Relaxed structures from a DFT study of interstitial H near the interface of monoclinic HfO2(001) on amorphous SiO2

They can include metastable forms and reference structures, such as a clean host or a free molecule. Learned potentials proposed many of the starting structures, and made any amorphous part.

A periodic cell (HHf100O356Si78, net moment 1 μB), relaxed in HSE06:
535
Lattice="11.5873 11.5557 0 -11.3424 11.5557 0 0 0 26.6217" pbc="T T T"
O -0.965 1.832 0.11
O 0.528 4.082 0.056
O 2.877 8.647 0.09
O -3.524 8.838 0.107
O 7.944 8.838 0.108
O -8.011 11.327 0.096
O 3.456 11.327 0.095
O -0.843 13.387 0.11
O 0.652 15.638 0.056
O 3.001 20.202 0.092
O 1.181 6.738 0.213
O 1.303 18.293 0.214
O -5.184 15.71 0.313
O 6.281 15.71 0.314
O -1.829 5.299 0.526
O 0.589 9.31 0.515
O -8.559 13.856 0.516
O 2.906 13.856 0.516
O -1.706 16.853 0.527
O 0.713 20.865 0.513
O -3.886 11.816 0.623
O 7.58 11.818 0.621
Hf -5.776 11.408 0.682
Hf 5.691 11.409 0.68
O -6.01 7.021 0.759
O 5.455 7.023 0.756
Hf 3.547 6.786 0.946
Hf -1.466 9.018 0.975
Hf 3.669 18.341 0.951
Hf -1.342 20.572 0.975
Hf 0.786 2.235 1.225
Hf 0.908 13.79 1.225
Hf -3.706 4.49 1.254
Hf -3.584 16.046 1.253
Hf -2.219 12.348 1.41
Hf 9.247 12.348 1.41
Hf -6.616 14.753 1.394
Hf 4.85 14.752 1.394
Hf 0.129 5.589 1.587
Hf -9.058 10.101 1.554
Hf 2.407 10.101 1.554
Hf 0.252 17.144 1.587
Hf -4.644 7.995 1.678
Hf 6.821 7.995 1.678
O 3.617 4.908 1.761
O -10.146 11.873 1.782
O 1.319 11.873 1.782
O -3.03 14.244 1.819
O 8.435 14.244 1.819
O 3.74 16.462 1.763
O -5.61 9.735 1.891
O 5.855 9.735 1.889
O -0.836 7.355 2.007
O -0.712 18.911 2.008
O -1.337 10.694 2.401
O 10.128 10.693 2.401
O -5.872 13.008 2.365
O 5.593 13.007 2.365
O 0.908 3.779 2.545
O -3.721 6.17 2.466
O 1.031 15.334 2.545
O -3.598 17.726 2.465
O -8.18 8.359 2.568
O 3.285 8.358 2.567
O -0.642 1.748 2.741
O -2.848 8.671 2.721
O 8.617 8.67 2.721
O -0.519 13.303 2.741
O 1.674 6.272 2.825
O -7.609 10.964 2.786
O 3.856 10.964 2.787
O -5.038 15.577 2.83
O 6.427 15.577 2.83
O 1.799 17.828 2.825
O -1.14 5.118 3.229
O -7.799 14.412 3.228
O 3.667 14.411 3.229
O -1.016 16.674 3.23
O 1.249 9.74 3.272
O -3.198 12.116 3.286
O 8.267 12.115 3.286
O 1.371 21.295 3.272
O -5.577 7.583 3.492
O 5.888 7.583 3.491
Hf 2.621 4.621 3.697
Hf -1.971 6.971 3.711
Hf -6.628 9.351 3.748
Hf 4.837 9.351 3.747
Hf -11.127 11.558 3.656
Hf 0.338 11.559 3.655
Hf -4.196 13.849 3.691
Hf 7.269 13.848 3.691
Hf 2.744 16.176 3.697
Hf -1.848 18.527 3.712
Hf -7.371 12.612 4.032
Hf 4.093 12.611 4.032
Hf 1.769 7.934 4.132
Hf -2.799 10.303 4.101
Hf 8.667 10.302 4.101
Hf 1.892 19.489 4.132
Hf -0.606 3.355 4.159
Hf -5.149 5.692 4.178
Hf -0.483 14.911 4.159
Hf -5.026 17.248 4.178
O -9.405 12.348 4.412
O 2.06 12.348 4.413
O -2.608 3.04 4.511
O 4.322 5.392 4.482
O -4.809 10.032 4.461
O 6.656 10.032 4.461
O -2.486 14.596 4.511
O 4.445 16.947 4.483
O -0.238 7.56 4.568
O -0.116 19.116 4.568
O -0.92 10.557 5.047
O 10.545 10.557 5.047
O -5.48 12.875 5.037
O 5.985 12.875 5.037
O 1.307 3.641 5.103
O -3.247 5.934 5.119
O 1.429 15.196 5.103
O -3.125 17.49 5.119
O -7.821 8.254 5.16
O 3.643 8.254 5.159
O -0.31 1.47 5.338
O -7.085 10.724 5.35
O 4.38 10.724 5.35
O -0.187 13.025 5.338
O 2.069 6.079 5.416
O -2.51 8.387 5.373
O -4.736 15.337 5.388
O 6.729 15.337 5.389
O 2.191 17.634 5.416
O -2.387 19.943 5.373
O 1.364 8.973 5.92
O -3.183 11.302 5.925
O 8.282 11.302 5.925
O -7.746 13.604 5.902
O 3.719 13.604 5.903
O 1.487 20.529 5.92
O -0.966 4.386 5.958
O -0.843 15.941 5.958
O -5.507 6.596 6.051
O 5.958 6.596 6.051
Hf 1.596 1.741 6.285
Hf -2.982 4.058 6.348
Hf -0.61 8.622 6.343
Hf -5.181 10.963 6.296
Hf 6.284 10.963 6.296
Hf 1.718 13.296 6.285
Hf -2.859 15.614 6.348
Hf -0.488 20.178 6.343
Hf 3.93 6.36 6.377
Hf 4.053 17.915 6.377
Hf -8.357 9.657 6.746
Hf 3.108 9.657 6.745
Hf -1.437 11.977 6.713
Hf 10.028 11.977 6.713
Hf -6.024 14.31 6.719
Hf 5.441 14.31 6.719
Hf 0.774 5.067 6.79
Hf -3.763 7.35 6.793
Hf 0.897 16.623 6.79
Hf -3.641 18.906 6.792
O -9.327 11.447 7.042
O 2.138 11.447 7.042
O 4.368 4.536 7.143
O -4.747 9.126 7.104
O 6.717 9.126 7.104
O -2.371 13.793 7.134
O 9.094 13.793 7.135
O 4.49 16.091 7.143
O -0.148 6.858 7.238
O -0.025 18.414 7.238
O -0.586 10.28 7.644
O -0.464 21.835 7.645
O 1.651 3.356 7.713
O -5.134 12.607 7.659
O 6.33 12.607 7.659
O 1.774 14.911 7.713
O -2.893 5.657 7.771
O -7.464 7.96 7.767
O 4.001 7.96 7.767
O -2.771 17.212 7.77
O 0.105 1.29 7.949
O -6.678 10.519 7.932
O 4.787 10.519 7.932
O 0.227 12.846 7.949
O 2.451 5.917 8.04
O -2.109 8.193 8.034
O -4.32 15.181 7.994
O 7.145 15.181 7.995
O 2.573 17.472 8.04
O -1.986 19.749 8.034
O 2.01 9.302 8.508
O -2.515 11.638 8.518
O 8.949 11.638 8.518
O -7.062 13.988 8.537
O 4.404 13.988 8.538
O 2.132 20.858 8.508
O -0.309 4.708 8.618
O -0.186 16.264 8.618
O -4.798 7.035 8.68
O 6.667 7.035 8.68
Hf -5.796 8.807 8.94
Hf 5.669 8.807 8.94
Hf -10.376 11.114 8.875
Hf 1.089 11.114 8.874
Hf -3.431 13.428 8.902
Hf 8.034 13.427 8.903
Hf 3.324 4.208 8.974
Hf 3.447 15.764 8.974
Hf -1.232 6.512 9.069
Hf -1.11 18.068 9.068
Hf -6.639 12.153 9.285
Hf 4.825 12.153 9.286
Hf 0.159 2.894 9.374
Hf -4.365 5.207 9.437
Hf -2.086 9.832 9.359
Hf 9.379 9.832 9.359
Hf 0.282 14.45 9.374
Hf -4.242 16.762 9.437
Hf 2.491 7.554 9.454
Hf 2.613 19.11 9.454
O -4.072 9.536 9.73
O 7.392 9.537 9.729
O -8.635 11.814 9.665
O 2.829 11.814 9.665
O -1.827 2.438 9.87
O 0.529 7.101 9.924
O -1.704 13.994 9.87
O -6.247 16.448 9.863
O 5.218 16.449 9.863
O 0.651 18.657 9.924
O -0.208 10.134 10.201
O -0.086 21.69 10.201
O 2.02 3.181 10.305
O -4.755 12.399 10.254
O 6.71 12.399 10.254
O 2.143 14.736 10.306
O -2.502 5.376 10.397
O -7.038 7.738 10.39
O 4.426 7.738 10.39
O -2.38 16.932 10.396
O 0.466 0.992 10.548
O -6.325 10.229 10.513
O 5.139 10.229 10.513
O 0.589 12.548 10.548
O -4.005 14.847 10.531
O 7.46 14.847 10.532
O 2.835 5.601 10.636
O 2.957 17.157 10.637
O -1.769 7.912 10.731
O -1.647 19.468 10.731
O 2.111 8.831 11.108
O -2.494 10.95 11.138
O 8.971 10.95 11.138
O -7.024 13.178 11.066
O 4.44 13.177 11.067
O 2.234 20.387 11.108
O -0.212 3.869 11.253
O -0.089 15.425 11.253
O -4.749 6.118 11.517
Hf -9.021 12.765 11.525
Hf 2.444 12.765 11.526
O -4.627 17.674 11.516
Hf -2.248 3.624 11.586
Hf 4.71 5.922 11.627
Hf -4.402 10.456 11.604
Hf 7.063 10.457 11.603
Hf -2.125 15.18 11.586
Hf 4.832 17.479 11.627
Hf 0.116 8.246 11.712
Hf 0.238 19.802 11.712
Hf -0.708 11.53 11.832
Hf 10.757 11.531 11.832
Hf -5.213 13.754 11.794
Hf 6.252 13.754 11.794
Hf -7.611 9.465 11.898
Hf 3.854 9.464 11.898
Hf 1.554 4.591 12.031
Hf 1.676 16.147 12.032
O -8.444 11.139 12.341
O 3.021 11.138 12.341
Hf -3.054 7.029 12.387
O -3.941 8.757 12.376
O 7.523 8.757 12.375
Hf -2.931 18.585 12.386
O -6.332 15.413 12.491
O 5.132 15.412 12.49
O 1.463 6.867 12.574
O 1.585 18.425 12.574
O -0.448 9.833 12.708
O -0.326 21.39 12.709
O 2.542 2.89 12.844
O -1.707 13.203 12.796
O 9.757 13.203 12.797
O 2.664 14.445 12.846
O -4.139 12.226 12.877
O 7.325 12.226 12.878
O -7.46 7.705 12.997
O 4.005 7.703 12.996
O -3.728 14.624 13.04
O 7.736 14.624 13.04
O -2.117 4.94 13.086
O -6.01 10.507 13.086
O 5.455 10.507 13.086
O -1.995 16.497 13.085
O -0.981 7.065 13.177
O -10.653 12.206 13.153
O 0.813 12.204 13.153
O -0.859 18.622 13.177
O 3.287 5.386 13.272
O 3.409 16.943 13.272
Si -7.347 14.663 13.542
Si 4.119 14.663 13.542
Si 2.717 6.878 13.589
O -6.563 13.156 13.596
O 4.901 13.156 13.598
Si -3.095 13.258 13.644
Si 8.369 13.258 13.645
Si 2.839 18.435 13.589
O 0.471 4.774 13.652
O 0.592 16.331 13.652
Si -0.88 5.576 13.937
Si -0.759 17.132 13.936
Si -6.311 11.61 14.233
Si 5.154 11.609 14.233
O 1.601 9.818 14.268
O 1.723 21.377 14.269
O -3.391 6.923 14.366
O -3.27 18.481 14.365
Si -10.642 11.279 14.467
Si 0.822 11.276 14.466
O 2.305 7.403 15.065
O -0.682 11.012 15.059
O 10.783 11.015 15.061
O -7.545 11.06 15.073
O 3.919 11.058 15.073
O -7.454 15.064 15.057
O 4.016 15.071 15.055
O 2.426 18.961 15.065
O -3.147 13.236 15.267
O 8.317 13.235 15.267
O -5.209 11.809 15.383
O 6.256 11.806 15.384
O -1.057 5.369 15.536
Si 1.616 8.795 15.537
O -0.938 16.926 15.535
Si 1.738 20.354 15.538
O -2.497 9.096 15.562
O 8.969 9.099 15.56
O -9.835 11.959 15.719
O 1.629 11.956 15.718
Si -3.235 7.651 15.776
Si -3.114 19.21 15.774
O 0.072 8.642 15.962
Si -1.111 9.764 16.012
O 0.195 20.201 15.965
Si -0.989 21.323 16.014
Si -4.455 12.944 16.231
Si 7.009 12.941 16.233
Si -8.568 11.127 16.303
Si 2.896 11.123 16.302
O -4.691 7.851 16.423
O 6.773 7.856 16.421
O -5.344 14.298 16.434
O 6.119 14.295 16.436
Si -6.738 15.138 16.488
Si 4.727 15.138 16.489
O -9.005 9.597 16.678
O 2.459 9.594 16.677
O 4.768 5.16 16.773
O 4.894 16.712 16.781
O -2.433 6.876 16.982
O -2.312 18.435 16.98
Si -1.207 5.833 17.074
Si -1.088 17.391 17.072
O -1.232 10.315 17.508
O 10.229 10.317 17.51
O -7.808 14.525 17.519
O 3.651 14.522 17.512
O 0.156 6.549 17.567
O -7.936 11.881 17.568
O 3.527 11.877 17.568
O 0.276 18.105 17.565
O -6.888 7.708 17.656
O 4.578 7.707 17.66
O -4.14 12.334 17.693
O 7.325 12.332 17.694
Si -5.38 8.315 17.789
Si 6.087 8.313 17.791
Si 4.202 6.148 17.928
O -5.144 9.9 17.874
O 6.323 9.898 17.883
Si 4.323 17.706 17.93
O 2.624 5.996 18.129
O 2.744 17.552 18.125
O -1.444 4.668 18.218
O -1.326 16.227 18.218
Si -8.265 13.249 18.376
Si 3.196 13.247 18.372
O 1.504 1.716 18.702
Si -4.432 11.085 18.712
Si 7.033 11.086 18.718
O 1.623 13.268 18.698
Si 1.202 6.364 18.775
Si 1.322 17.919 18.772
Si -1.401 10.586 19.074
Si 10.064 10.59 19.076
O -4.812 7.695 19.189
O 6.659 7.686 19.186
O 4.98 5.655 19.253
O 5.095 17.22 19.26
O -2.997 10.696 19.372
O 8.469 10.701 19.378
O -0.6 11.931 19.442
O 10.868 11.934 19.442
O 1.324 7.717 19.628
O 1.443 19.27 19.627
Si -0.752 4.376 19.688
O 0.654 5.178 19.725
O -7.365 13.285 19.698
O 4.096 13.287 19.693
Si -0.632 15.932 19.685
O 0.776 16.731 19.721
Si 0.507 13.024 19.849
Si 0.389 1.468 19.853
O -0.717 9.389 19.928
O -5.513 11.392 19.868
O 5.95 11.395 19.872
O -0.594 20.947 19.929
O -0.442 2.833 20.002
O -0.326 14.387 19.993
Si -5.326 6.435 20.057
Si 6.143 6.425 20.052
O -4.089 5.452 20.322
O -3.963 16.998 20.321
Si 0.727 8.917 20.498
O -9.642 10.119 20.456
O 1.82 10.123 20.457
Si 0.849 20.472 20.498
Si -6.52 12.342 20.688
Si 4.94 12.346 20.687
O -1.675 4.862 20.926
O -1.549 16.417 20.928
O -10.155 12.55 21.202
O 1.306 12.555 21.199
O -6.003 6.829 21.484
O 5.464 6.819 21.478
O -5.507 13.269 21.521
O 5.952 13.277 21.517
Si -3.141 5.013 21.552
Si -9.264 11.231 21.585
Si 2.196 11.237 21.585
O -7.66 11.541 21.553
O 3.799 11.549 21.553
Si -3.015 16.564 21.553
O -6.112 15.751 21.992
O 5.348 15.758 21.992
O 0.553 8.476 22.051
O -3.59 15.145 22.15
O 7.87 15.151 22.147
O 0.676 20.031 22.051
Si -5.091 14.555 22.378
Si 6.369 14.561 22.376
Si 5.035 5.7 22.565
Si 5.155 17.263 22.568
O -3.173 6.193 22.685
O -3.05 17.743 22.686
O -9.744 10.601 23.02
O 1.707 10.611 23.02
O 3.541 5.819 23.103
O 3.663 17.385 23.108
H 4.289 9.001 23.42
Si 0.745 9.332 23.408
Si 0.874 20.883 23.409
O -5.464 5.845 23.854
O -0.693 9.808 23.947
O -5.28 14.03 23.907
O 6.182 14.033 23.904
O -5.342 17.4 23.853
Si -4.069 6.612 23.985
Si -3.946 18.163 23.986
O -0.561 21.365 23.951
O -4.344 8.174 24.25
O 7.126 8.17 24.252
O -1.204 12.25 24.336
O 10.262 12.25 24.335
O -0.228 2.979 24.422
O 1.709 4.669 24.365
O -0.103 14.534 24.422
O 1.831 16.227 24.364
O -3.184 10.414 24.497
O 8.287 10.409 24.495
Si 3.217 5.17 24.559
O 1.332 8.411 24.598
O -7.809 12.987 24.592
O 3.655 12.988 24.592
Si 3.339 16.729 24.561
O 1.46 19.961 24.597
O -0.752 5.495 24.761
Si -1.656 10.761 24.801
Si 9.813 10.761 24.802
O -0.631 17.049 24.761
Si -6.533 13.986 24.904
Si 4.93 13.988 24.903
O -7.2 15.444 24.932
O 4.263 15.446 24.931
Si 0.332 4.353 25.069
Si 0.455 15.908 25.069
Si -0.367 1.607 25.213
Si -0.244 13.162 25.213
O -3.315 6.031 25.299
Si -4.188 9.415 25.295
Si 7.282 9.413 25.295
O -3.193 17.581 25.301
O 3.445 6.216 25.708
O -5.517 10.199 25.718
O 5.953 10.199 25.717
O -10.208 12.632 25.68
O 1.257 12.63 25.681
O 3.567 17.771 25.713
Si -1.778 6.211 25.777
Si -1.656 17.764 25.777
O -1.319 7.715 26.013
Si -8.573 12.653 25.985
Si 2.892 12.653 25.985
O -1.197 19.269 26.013
Si 1.379 8.218 26.195
Si 1.504 19.772 26.195
O -1.491 10.758 26.418
O 9.976 10.758 26.419
O -6.132 13.386 26.374
O 5.333 13.387 26.372
